Relaxed structures from a DFT study of Si on Hf's site next to interstitial H in HfZrO4 (Pc)

They can include metastable forms and reference structures, such as a clean host or a free molecule. Learned potentials proposed many of the starting structures, and made any amorphous part.

A periodic cell (HHf23O96SiZr24, charge +1), relaxed in HSE06:
145
Lattice="-5.2703 -10.0914 5.0721 -5.2277 5.0457 -10.1443 5.2845 -5.0457 -10.1443" pbc="T T T"
Zr -0.174 -1.151 -17.831
O -1.481 0.15 -16.485
O -1.386 -4.881 -16.431
O -0.61 -2.2 -15.968
H 1.381 -1.684 -15.956
O 2.116 -2.298 -15.796
Hf -2.431 -6.261 -15.172
Hf -2.421 -1.176 -15.204
Hf 0.118 -3.886 -15.124
O -1.077 0.117 -13.953
O -3.791 -5.208 -13.931
O -1.172 -4.889 -13.92
O -3.756 -0.162 -13.942
O -4.505 -7.879 -13.487
O -1.894 -7.249 -13.396
O 0.738 -2.885 -13.391
O -4.515 -2.846 -13.415
O -1.873 -2.225 -13.435
Zr -0.131 -6.267 -12.659
Zr -5.378 -6.243 -12.684
Zr 2.516 -3.839 -12.676
Zr -0.125 -1.231 -12.655
Zr -2.738 1.188 -12.658
Zr -2.79 -8.962 -12.613
Zr -2.774 -3.868 -12.649
O -4.259 -10.101 -11.589
O -4.031 -5.22 -11.391
O 1.244 -5.229 -11.404
O -1.386 -4.881 -11.39
O 3.877 -4.863 -11.425
O -4.019 -0.178 -11.389
O -1.378 0.17 -11.403
O -1.612 -10.105 -11.25
O -3.35 -7.857 -10.895
O -5.969 -7.264 -10.903
O -0.714 -7.296 -10.9
O -3.332 -2.855 -10.864
O 1.923 -2.845 -10.884
O -5.953 -2.197 -10.872
O -0.711 -2.203 -10.88
O -3.309 2.185 -10.854
Hf -5.051 -8.922 -10.162
Hf 2.811 -6.2 -10.164
Hf 0.232 -8.892 -10.099
Hf -2.438 -6.225 -10.139
Hf -5.07 -3.873 -10.128
Hf 0.192 -3.884 -10.139
Hf -2.438 -1.18 -10.141
Hf -5.059 1.186 -10.123
Si -2.043 -11.25 -9.871
O -3.49 -10.312 -9.133
O -1.072 -10.057 -8.906
O -3.803 -5.245 -8.86
O 1.434 -5.226 -8.874
O -6.419 -4.894 -8.858
O -1.184 -4.873 -8.864
O 4.046 -4.829 -8.911
O -3.791 -0.184 -8.86
O -1.188 0.192 -8.881
O -6.392 0.175 -8.837
O -1.892 -12.243 -8.41
O -7.133 -7.254 -8.36
O -1.873 -7.278 -8.383
O 3.323 -7.23 -8.374
O 0.703 -2.851 -8.355
O -4.504 -7.98 -8.329
O 0.719 -7.931 -8.321
O -4.534 -2.859 -8.34
O -7.124 -2.189 -8.334
O -1.909 -2.167 -8.338
O -4.501 2.196 -8.318
Zr -2.726 -8.961 -7.668
Zr -2.734 1.18 -7.671
Zr 2.518 -8.909 -7.579
Zr -5.365 -6.266 -7.596
Zr -0.145 -6.223 -7.585
Zr -7.99 -3.891 -7.608
Zr -2.775 -3.853 -7.595
Zr 2.466 -3.847 -7.6
Zr -5.377 -1.181 -7.555
Zr -0.14 -1.178 -7.607
Zr -0.044 -11.317 -7.549
O -4.01 -10.278 -6.416
O -1.375 -9.911 -6.355
O -9.257 -5.24 -6.361
O 1.24 -10.268 -6.299
O -4.027 -5.217 -6.317
O 1.179 -5.213 -6.319
O -6.635 -4.862 -6.293
O -1.423 -4.853 -6.316
O -4.018 0.036 -6.305
O -1.412 0.261 -6.32
O -0.727 -12.306 -5.824
O -3.336 -7.909 -5.806
O 1.931 -7.889 -5.803
O -5.961 -7.248 -5.812
O -0.713 -7.231 -5.794
O -8.598 -2.845 -5.844
O -3.374 -2.785 -5.829
O 1.888 -2.835 -5.808
O -5.952 -2.178 -5.768
O -0.72 -2.161 -5.8
Hf 0.206 -13.972 -5.09
Hf -2.433 -11.261 -5.082
Hf -5.05 -8.913 -5.094
Hf 0.184 -8.903 -5.062
Hf -7.688 -6.224 -5.06
Hf -2.454 -6.232 -5.059
Hf 0.172 -3.856 -5.058
Hf -2.437 -1.151 -5.055
Hf -5.07 -3.882 -5.04
O -9.081 -5.23 -3.859
O -3.828 -10.257 -3.846
O -1.19 -9.912 -3.813
O -3.818 -5.225 -3.787
O -1.183 -4.87 -3.787
O -3.816 -0.161 -3.8
O -1.185 0.183 -3.803
O -6.438 -4.863 -3.714
O -1.935 -12.256 -3.277
O -7.157 -7.235 -3.274
O -1.925 -7.226 -3.26
O -4.527 -2.861 -3.272
O 0.717 -2.866 -3.254
O -1.916 -2.183 -3.282
O -4.58 -7.908 -3.238
Zr -2.79 -8.906 -2.535
Zr -0.155 -6.227 -2.517
Zr -2.782 -3.868 -2.524
Zr -0.147 -1.186 -2.532
Zr -5.453 -6.245 -2.444
O -4.046 -10.262 -1.279
O -1.424 -9.903 -1.253
O -4.088 -5.19 -1.241
O -1.425 -4.859 -1.231
O -3.373 -7.872 -0.734
O -3.354 -2.84 -0.728
O -0.714 -2.178 -0.712
O -5.977 -7.144 -0.5
Hf -2.452 -11.276 -0.01
Hf -5.069 -8.916 0.023
Hf -2.437 -6.229 0.028
O -3.825 -10.277 1.245
O -3.769 -5.224 1.299
O -4.529 -7.947 1.828

A periodic cell (HHf23O96SiZr24, charge -1), relaxed in HSE06:
145
Lattice="-5.2703 -10.0914 5.0721 -5.2277 5.0457 -10.1443 5.2845 -5.0457 -10.1443" pbc="T T T"
Zr -0.087 -1.162 -17.781
O -1.566 -5.077 -16.628
O -1.364 0.167 -16.477
O -0.567 -2.075 -15.805
H 0.043 -4.458 -15.452
Hf -2.422 -6.207 -15.189
Hf -2.435 -1.175 -15.187
Si 0.464 -3.157 -15.135
O -3.878 -5.262 -13.959
O -3.795 -0.173 -13.965
O -1.34 -4.93 -13.858
O -1.173 0.211 -13.938
O 0.722 -2.809 -13.541
O -4.527 -7.931 -13.4
O -1.867 -7.3 -13.424
O -4.514 -2.87 -13.429
O -1.911 -2.138 -13.368
Zr -2.744 -8.911 -12.675
Zr -5.388 -6.225 -12.685
Zr -0.131 -6.169 -12.73
Zr -2.747 -3.901 -12.709
Zr 2.521 -3.921 -12.685
Zr -2.763 1.194 -12.68
Zr -0.163 -1.127 -12.648
O -3.984 -10.285 -11.4
O -1.354 -9.879 -11.4
O -3.997 -5.238 -11.407
O 1.24 -5.218 -11.377
O 3.867 -4.867 -11.402
O -1.364 -4.829 -11.368
O -4.013 -0.185 -11.44
O -1.392 0.193 -11.398
O -3.313 -7.906 -10.856
O -5.95 -7.248 -10.873
O -0.684 -7.214 -10.864
O -3.322 -2.865 -10.853
O 1.898 -2.836 -10.931
O -5.946 -2.198 -10.897
O -0.685 -2.177 -10.88
O -3.324 2.189 -10.873
Hf 0.216 -8.889 -10.155
Hf -2.439 -1.195 -10.154
Hf -5.061 1.161 -10.155
Hf -2.363 -11.197 -10.115
Hf -5.047 -8.916 -10.147
Hf -2.412 -6.211 -10.142
Hf 2.828 -6.226 -10.12
Hf -5.042 -3.859 -10.127
Hf 0.193 -3.87 -10.133
O -3.815 -0.152 -8.958
O -3.808 -10.26 -8.867
O -1.179 -9.897 -8.874
O -3.796 -5.22 -8.87
O 1.459 -5.214 -8.865
O -6.42 -4.884 -8.881
O -1.172 -4.868 -8.861
O 4.081 -4.859 -8.882
O -6.433 0.186 -8.911
O -1.196 0.168 -8.871
O -7.145 -2.231 -8.401
O -1.894 -2.19 -8.356
O -1.917 -12.278 -8.344
O -4.547 -7.91 -8.338
O 0.712 -7.906 -8.348
O -7.169 -7.216 -8.329
O -1.917 -7.219 -8.332
O 3.363 -7.209 -8.28
O -4.533 -2.868 -8.314
O 0.734 -2.859 -8.338
O -4.534 2.163 -8.297
Zr -0.149 -11.285 -7.597
Zr -2.78 -8.888 -7.589
Zr 2.477 -8.941 -7.607
Zr -5.393 -6.22 -7.599
Zr -0.138 -6.227 -7.605
Zr -8.012 -3.856 -7.599
Zr 2.495 -3.864 -7.588
Zr -2.776 -3.847 -7.58
Zr -0.136 -1.179 -7.596
Zr -2.782 1.095 -7.614
Zr -5.398 -1.153 -7.543
O -3.767 -0.441 -6.507
O -4.055 -10.254 -6.323
O 1.134 -10.241 -6.333
O -1.449 -9.923 -6.331
O -9.281 -5.234 -6.324
O -4.028 -5.249 -6.327
O 1.228 -5.231 -6.329
O -6.656 -4.871 -6.326
O -1.387 -4.868 -6.335
O -1.323 0.247 -6.315
O -0.729 -12.291 -5.789
O -3.346 -7.899 -5.785
O 1.959 -7.911 -5.776
O -5.968 -7.241 -5.789
O -0.714 -7.242 -5.813
O -8.604 -2.852 -5.805
O 1.927 -2.865 -5.786
O -5.937 -2.209 -5.767
O -0.702 -2.183 -5.812
O -3.282 -2.949 -5.703
O -3.366 2.205 -5.724
Hf 0.195 -13.955 -5.077
Hf -2.469 -11.279 -5.077
Hf 0.155 -8.919 -5.066
Hf -7.692 -6.237 -5.055
Hf -2.446 -6.211 -5.074
Hf 0.174 -3.866 -5.076
Hf -2.456 -1.158 -5.072
Hf -5.082 -8.908 -5.049
Hf -5.064 -3.873 -5.04
O -3.834 -10.277 -3.803
O -1.225 -9.908 -3.808
O -3.823 -5.257 -3.794
O -9.085 -5.24 -3.802
O -6.449 -4.904 -3.797
O -1.191 -4.881 -3.818
O -1.168 0.167 -3.797
O -3.74 -0.265 -3.708
O -1.926 -12.274 -3.274
O -4.553 -7.931 -3.252
O -1.922 -7.235 -3.281
O 0.713 -2.87 -3.272
O -7.179 -7.249 -3.24
O -4.556 -2.89 -3.228
O -1.876 -2.214 -3.233
Zr -2.776 -8.916 -2.531
Zr -5.408 -6.243 -2.521
Zr -0.154 -6.238 -2.542
Zr -2.788 -3.862 -2.542
Zr -0.148 -1.194 -2.521
O -4.007 -10.292 -1.256
O -1.396 -9.91 -1.26
O -4.032 -5.23 -1.256
O -1.4 -4.86 -1.278
O -3.356 -7.898 -0.738
O -5.982 -7.212 -0.693
O -3.323 -2.866 -0.696
O -0.707 -2.167 -0.68
Hf -2.446 -11.265 0.006
Hf -5.067 -8.92 0.004
Hf -2.443 -6.22 0.001
O -3.822 -10.267 1.268
O -3.843 -5.247 1.266
O -4.569 -7.92 1.821

A periodic cell (HHf23O96SiZr24, charge +1), relaxed in DD-r2SCAN (20.5% exact exchange):
145
Lattice="-5.2573 -10.0683 5.0593 -5.2122 5.0342 -10.1186 5.2723 -5.0342 -10.1186" pbc="T T T"
Zr -0.164 -1.144 -17.784
O -1.369 -4.865 -16.39
O -1.464 0.155 -16.44
O -0.596 -2.189 -15.912
H 1.363 -1.713 -15.886
O 2.117 -2.302 -15.752
Hf -2.411 -1.17 -15.167
Hf -2.421 -6.244 -15.135
Hf 0.124 -3.882 -15.087
O -3.781 -5.2 -13.899
O -1.17 -4.869 -13.888
O -3.749 -0.169 -13.909
O -1.08 0.127 -13.919
O -4.493 -7.868 -13.446
O -1.892 -7.221 -13.353
O 0.737 -2.887 -13.352
O -4.505 -2.848 -13.372
O -1.868 -2.207 -13.391
Zr -5.357 -6.225 -12.652
Zr -2.776 -8.939 -12.58
Zr -0.125 -6.25 -12.628
Zr -2.759 -3.857 -12.618
Zr 2.517 -3.833 -12.642
Zr -0.112 -1.221 -12.63
Zr -2.724 1.183 -12.628
O -4.238 -10.075 -11.557
O -4.007 -5.21 -11.361
O 1.252 -5.219 -11.374
O -1.369 -4.866 -11.361
O 3.879 -4.849 -11.393
O -3.994 -0.181 -11.36
O -1.359 0.175 -11.375
O -1.602 -10.082 -11.217
O -3.336 -7.84 -10.853
O -0.708 -7.278 -10.863
O -5.947 -7.242 -10.865
O -3.314 -2.851 -10.823
O 1.926 -2.841 -10.844
O -5.93 -2.188 -10.833
O -0.698 -2.192 -10.845
O -3.292 2.177 -10.814
Hf -5.036 -8.902 -10.137
Hf 0.23 -8.876 -10.072
Hf -2.428 -6.206 -10.115
Hf 2.808 -6.185 -10.135
Hf -5.052 -3.865 -10.103
Hf 0.196 -3.874 -10.114
Hf -2.424 -1.174 -10.117
Hf -5.04 1.181 -10.097
Si -2.038 -11.225 -9.843
O -3.49 -10.302 -9.108
O -1.078 -10.027 -8.883
O 1.428 -5.221 -8.853
O 4.034 -4.809 -8.889
O -1.187 0.199 -8.862
O -3.795 -5.239 -8.84
O -6.405 -4.875 -8.839
O -1.183 -4.853 -8.844
O -3.784 -0.189 -8.839
O -6.379 0.182 -8.818
O -1.889 -12.206 -8.38
O -1.872 -7.25 -8.353
O -4.497 -7.973 -8.298
O 0.711 -7.924 -8.291
O -7.118 -7.226 -8.33
O 3.309 -7.201 -8.34
O -4.525 -2.862 -8.31
O 0.698 -2.854 -8.325
O -7.109 -2.173 -8.304
O -1.906 -2.152 -8.308
O -4.494 2.183 -8.288
Zr -2.714 -8.94 -7.647
Zr 2.515 -8.89 -7.561
Zr -5.346 -6.25 -7.576
Zr -0.139 -6.207 -7.567
Zr -7.964 -3.882 -7.589
Zr -2.762 -3.845 -7.577
Zr 2.465 -3.839 -7.581
Zr -0.134 -1.172 -7.588
Zr -2.724 1.181 -7.65
Zr -0.041 -11.289 -7.531
Zr -5.357 -1.177 -7.537
O -3.985 -10.259 -6.397
O 1.248 -10.248 -6.283
O -1.359 -9.885 -6.337
O -9.22 -5.232 -6.343
O -4.004 -5.208 -6.3
O 1.188 -5.204 -6.302
O -6.606 -4.847 -6.278
O -1.407 -4.838 -6.3
O -3.995 0.029 -6.286
O -1.396 0.264 -6.304
O -0.72 -12.274 -5.798
O -3.319 -7.894 -5.78
O 1.933 -7.874 -5.777
O -5.938 -7.226 -5.785
O -0.704 -7.21 -5.767
O -8.569 -2.841 -5.819
O -3.359 -2.782 -5.802
O 1.889 -2.831 -5.78
O -0.712 -2.152 -5.773
O -5.93 -2.169 -5.741
Hf 0.209 -13.941 -5.077
Hf -2.424 -11.232 -5.069
Hf -5.035 -8.894 -5.081
Hf 0.188 -8.884 -5.05
Hf -7.664 -6.206 -5.047
Hf -2.445 -6.214 -5.045
Hf -5.054 -3.875 -5.027
Hf 0.174 -3.848 -5.045
Hf -2.428 -1.145 -5.043
O -3.822 -10.24 -3.837
O -1.19 -9.88 -3.806
O -9.06 -5.224 -3.849
O -3.814 -5.222 -3.777
O -1.185 -4.85 -3.78
O -3.81 -0.169 -3.791
O -1.187 0.19 -3.795
O -6.424 -4.845 -3.707
O -1.934 -12.216 -3.259
O -7.141 -7.208 -3.258
O -4.519 -2.864 -3.254
O -1.915 -2.167 -3.263
O -4.572 -7.9 -3.22
O -1.923 -7.198 -3.242
O 0.711 -2.871 -3.235
Zr -2.777 -8.886 -2.529
Zr -0.15 -6.209 -2.512
Zr -2.771 -3.859 -2.517
Zr -0.143 -1.182 -2.526
Zr -5.434 -6.23 -2.439
O -4.023 -10.241 -1.274
O -1.41 -9.875 -1.249
O -4.069 -5.181 -1.235
O -1.411 -4.844 -1.228
O -3.361 -7.855 -0.721
O -3.341 -2.837 -0.713
O -0.707 -2.17 -0.696
O -5.961 -7.126 -0.484
Hf -2.444 -11.246 -0.011
Hf -5.055 -8.897 0.023
Hf -2.429 -6.211 0.028
O -3.821 -10.261 1.241
O -3.766 -5.22 1.294
O -4.524 -7.94 1.833

A periodic cell (HHf23O96SiZr24, charge -1), relaxed in DD-r2SCAN (20.5% exact exchange):
145
Lattice="-5.2573 -10.0683 5.0593 -5.2122 5.0342 -10.1186 5.2723 -5.0342 -10.1186" pbc="T T T"
Zr -0.084 -1.156 -17.736
O -1.555 -5.06 -16.586
O -1.348 0.172 -16.434
O -3.255 -2.859 -15.866
O -0.56 -2.067 -15.751
H 0.056 -4.442 -15.425
Hf -2.413 -6.185 -15.151
Si 0.464 -3.15 -15.091
Hf -2.426 -1.167 -15.149
O -3.87 -5.253 -13.924
O -3.79 -0.177 -13.931
O -1.173 0.219 -13.905
O -1.335 -4.904 -13.832
O 0.715 -2.816 -13.499
O -4.52 -7.921 -13.355
O -1.87 -7.264 -13.375
O -4.508 -2.87 -13.383
O -1.91 -2.119 -13.324
Zr -5.37 -6.207 -12.652
Zr -0.127 -6.149 -12.701
Zr -2.736 -3.887 -12.675
Zr 2.517 -3.909 -12.655
Zr -2.733 -8.888 -12.643
Zr -0.157 -1.122 -12.616
Zr -2.751 1.192 -12.647
O -3.962 -10.264 -11.371
O -1.34 -9.851 -11.371
O -3.977 -5.226 -11.377
O 3.868 -4.848 -11.373
O -3.99 -0.186 -11.409
O -1.377 0.2 -11.368
O 1.247 -5.207 -11.349
O -1.351 -4.813 -11.342
O 1.898 -2.829 -10.892
O -5.925 -2.186 -10.857
O -3.299 -7.891 -10.814
O -5.929 -7.225 -10.831
O -0.676 -7.19 -10.822
O -3.307 -2.859 -10.811
O -0.678 -2.166 -10.841
O -3.309 2.183 -10.831
Hf -2.356 -11.166 -10.092
Hf -5.032 -8.896 -10.121
Hf 0.217 -8.867 -10.128
Hf -2.404 -6.192 -10.117
Hf 2.822 -6.205 -10.096
Hf 0.195 -3.861 -10.108
Hf -5.028 -3.849 -10.1
Hf -2.431 -1.185 -10.127
Hf -5.046 1.16 -10.128
O -1.182 -9.863 -8.854
O -3.792 -5.213 -8.85
O -6.408 -4.863 -8.859
O 4.064 -4.836 -8.862
O -3.813 -0.157 -8.934
O -6.424 0.199 -8.891
O -1.198 0.178 -8.851
O -3.804 -10.244 -8.847
O 1.448 -5.207 -8.845
O -1.175 -4.846 -8.842
O -7.129 -2.212 -8.371
O -1.918 -12.236 -8.313
O -4.54 -7.901 -8.306
O 0.703 -7.896 -8.315
O -7.155 -7.186 -8.296
O -1.918 -7.187 -8.3
O -4.527 -2.869 -8.28
O 0.727 -2.86 -8.307
O -1.893 -2.172 -8.326
O -4.529 2.15 -8.264
O 3.346 -7.177 -8.248
Zr -0.145 -11.254 -7.578
Zr -2.769 -8.867 -7.57
Zr 2.473 -8.916 -7.588
Zr -5.375 -6.202 -7.58
Zr -0.136 -6.208 -7.587
Zr 2.491 -3.854 -7.57
Zr -7.986 -3.845 -7.58
Zr -2.765 -3.836 -7.562
Zr -0.133 -1.171 -7.577
Zr -2.773 1.096 -7.592
Zr -5.381 -1.144 -7.524
O -3.745 -0.445 -6.489
O -4.034 -10.231 -6.306
O 1.14 -10.218 -6.313
O -1.435 -9.894 -6.314
O -9.245 -5.222 -6.306
O -4.007 -5.237 -6.31
O 1.235 -5.22 -6.312
O -6.627 -4.852 -6.308
O -1.373 -4.85 -6.318
O -1.31 0.252 -6.299
O -0.722 -12.256 -5.761
O -3.332 -7.882 -5.757
O -5.947 -7.217 -5.759
O -0.708 -7.219 -5.785
O 1.928 -2.86 -5.757
O -8.576 -2.845 -5.777
O -0.693 -2.172 -5.785
O -3.266 -2.946 -5.671
O -5.916 -2.195 -5.738
O -3.354 2.199 -5.695
Hf 0.196 -13.922 -5.064
Hf -2.461 -11.247 -5.064
Hf 0.156 -8.898 -5.053
Hf -2.438 -6.191 -5.061
Hf 0.176 -3.857 -5.063
Hf -2.445 -1.154 -5.057
Hf -5.067 -8.887 -5.036
Hf -7.671 -6.216 -5.043
Hf -5.049 -3.863 -5.028
O -3.83 -10.258 -3.796
O -1.228 -9.875 -3.8
O -3.821 -5.25 -3.787
O -9.068 -5.231 -3.796
O -6.439 -4.88 -3.79
O -1.194 -4.858 -3.811
O -1.169 0.176 -3.79
O -3.734 -0.268 -3.704
O -1.928 -12.232 -3.254
O -1.923 -7.204 -3.262
O 0.706 -2.872 -3.252
O -4.549 -7.921 -3.232
O -7.168 -7.217 -3.22
O -4.551 -2.891 -3.208
O -1.876 -2.195 -3.21
Zr -2.767 -8.893 -2.523
Zr -5.392 -6.224 -2.515
Zr -0.152 -6.219 -2.536
Zr -2.779 -3.852 -2.536
Zr -0.143 -1.186 -2.514
O -3.988 -10.27 -1.252
O -1.384 -9.881 -1.255
O -4.013 -5.219 -1.252
O -1.386 -4.841 -1.274
O -3.343 -7.88 -0.723
O -5.962 -7.19 -0.677
O -3.309 -2.861 -0.68
O -0.699 -2.153 -0.661
Hf -2.439 -11.235 0.007
Hf -5.053 -8.898 0.005
Hf -2.436 -6.2 0.001
O -3.818 -10.248 1.264
O -3.84 -5.239 1.261
O -4.564 -7.91 1.828

A periodic cell (HHf23O96SiZr24, charge +1), relaxed in r2SCAN:
145
Lattice="-5.2808 -10.1022 5.078 -5.2348 5.0511 -10.1561 5.2962 -5.0511 -10.1561" pbc="T T T"
Zr -0.163 -1.15 -17.854
O -1.474 0.156 -16.497
O -1.379 -4.882 -16.446
O -0.6 -2.2 -15.97
H 1.368 -1.719 -15.956
O 2.124 -2.316 -15.811
Hf -2.429 -6.265 -15.192
Hf -2.421 -1.174 -15.224
Hf 0.127 -3.895 -15.146
O -3.762 -0.172 -13.961
O -1.082 0.132 -13.971
O -3.792 -5.219 -13.949
O -1.17 -4.883 -13.938
O -4.517 -7.896 -13.496
O -1.904 -7.242 -13.402
O -4.528 -2.86 -13.422
O 0.737 -2.899 -13.402
O -1.88 -2.21 -13.439
Zr -0.123 -6.271 -12.677
Zr -5.378 -6.245 -12.703
Zr -2.769 -3.869 -12.666
Zr 2.53 -3.847 -12.691
Zr -0.109 -1.223 -12.681
Zr -2.734 1.187 -12.678
Zr -2.785 -8.97 -12.627
O -4.261 -10.109 -11.596
O -4.028 -5.228 -11.4
O 1.255 -5.238 -11.412
O -1.378 -4.882 -11.399
O 3.895 -4.865 -11.432
O -4.014 -0.181 -11.399
O -1.366 0.177 -11.415
O -1.616 -10.12 -11.26
O -3.35 -7.865 -10.889
O -5.974 -7.268 -10.905
O -0.711 -7.307 -10.902
O -3.328 -2.858 -10.86
O 1.937 -2.849 -10.881
O -5.955 -2.197 -10.871
O -0.699 -2.201 -10.884
O -3.307 2.188 -10.854
Hf -5.061 -8.929 -10.176
Hf -2.437 -6.227 -10.154
Hf 2.822 -6.204 -10.175
Hf 0.198 -3.887 -10.154
Hf -2.432 -1.177 -10.158
Hf 0.235 -8.903 -10.111
Hf -5.073 -3.878 -10.143
Hf -5.061 1.185 -10.137
Si -2.047 -11.267 -9.881
O -3.509 -10.338 -9.139
O -1.079 -10.06 -8.918
O -3.806 -5.26 -8.872
O 1.44 -5.241 -8.885
O -6.427 -4.89 -8.871
O -1.183 -4.867 -8.877
O 4.056 -4.822 -8.921
O -3.795 -0.194 -8.872
O -1.187 0.202 -8.895
O -6.401 0.185 -8.849
O -1.9 -12.249 -8.41
O -1.884 -7.271 -8.384
O -7.152 -7.247 -8.362
O 3.32 -7.223 -8.371
O 0.698 -2.865 -8.356
O -4.52 -8.001 -8.327
O 0.711 -7.954 -8.321
O -4.549 -2.875 -8.34
O -7.143 -2.179 -8.335
O -1.918 -2.157 -8.341
O -4.516 2.188 -8.32
Zr -2.724 -8.97 -7.679
Zr -2.734 1.184 -7.68
Zr -0.037 -11.328 -7.558
Zr 2.529 -8.92 -7.591
Zr -5.368 -6.272 -7.606
Zr -0.138 -6.227 -7.597
Zr -7.997 -3.896 -7.62
Zr -2.773 -3.858 -7.608
Zr 2.477 -3.85 -7.611
Zr -5.378 -1.181 -7.566
Zr -0.133 -1.176 -7.619
O -4.005 -10.293 -6.417
O -1.368 -9.916 -6.358
O -9.264 -5.249 -6.363
O 1.251 -10.281 -6.301
O -4.025 -5.226 -6.32
O 1.189 -5.221 -6.322
O -6.638 -4.862 -6.297
O -1.417 -4.853 -6.32
O -4.016 0.028 -6.307
O -1.405 0.266 -6.324
O -0.721 -12.316 -5.816
O -3.334 -7.917 -5.798
O 1.941 -7.897 -5.797
O -5.964 -7.253 -5.804
O -0.707 -7.237 -5.786
O -8.606 -2.848 -5.839
O -3.374 -2.788 -5.822
O 1.898 -2.837 -5.799
O -5.956 -2.179 -5.759
O -0.715 -2.163 -5.793
Hf 0.212 -13.988 -5.098
Hf -2.433 -11.27 -5.091
Hf -5.055 -8.924 -5.103
Hf 0.189 -8.913 -5.07
Hf -7.697 -6.228 -5.068
Hf -2.455 -6.235 -5.066
Hf 0.176 -3.86 -5.067
Hf -2.437 -1.149 -5.065
Hf -5.075 -3.888 -5.048
O -3.834 -10.277 -3.852
O -9.095 -5.243 -3.862
O -1.191 -9.911 -3.82
O -3.826 -5.242 -3.791
O -1.186 -4.863 -3.793
O -3.821 -0.172 -3.804
O -1.186 0.192 -3.809
O -6.447 -4.857 -3.72
O -1.946 -12.254 -3.272
O -7.177 -7.229 -3.272
O -1.936 -7.219 -3.254
O -4.542 -2.876 -3.267
O -1.928 -2.173 -3.276
O -4.595 -7.928 -3.234
O 0.71 -2.883 -3.248
Zr -2.788 -8.916 -2.542
Zr -5.456 -6.25 -2.451
Zr -0.149 -6.23 -2.523
Zr -2.782 -3.873 -2.528
Zr -0.142 -1.186 -2.537
O -4.044 -10.276 -1.276
O -1.419 -9.906 -1.251
O -4.091 -5.198 -1.235
O -1.42 -4.859 -1.228
O -3.375 -7.879 -0.721
O -3.355 -2.843 -0.712
O -0.71 -2.179 -0.696
O -5.987 -7.156 -0.486
Hf -2.453 -11.283 -0.014
Hf -5.075 -8.928 0.021
Hf -2.438 -6.233 0.026
O -3.832 -10.298 1.245
O -3.777 -5.24 1.3
O -4.547 -7.97 1.84
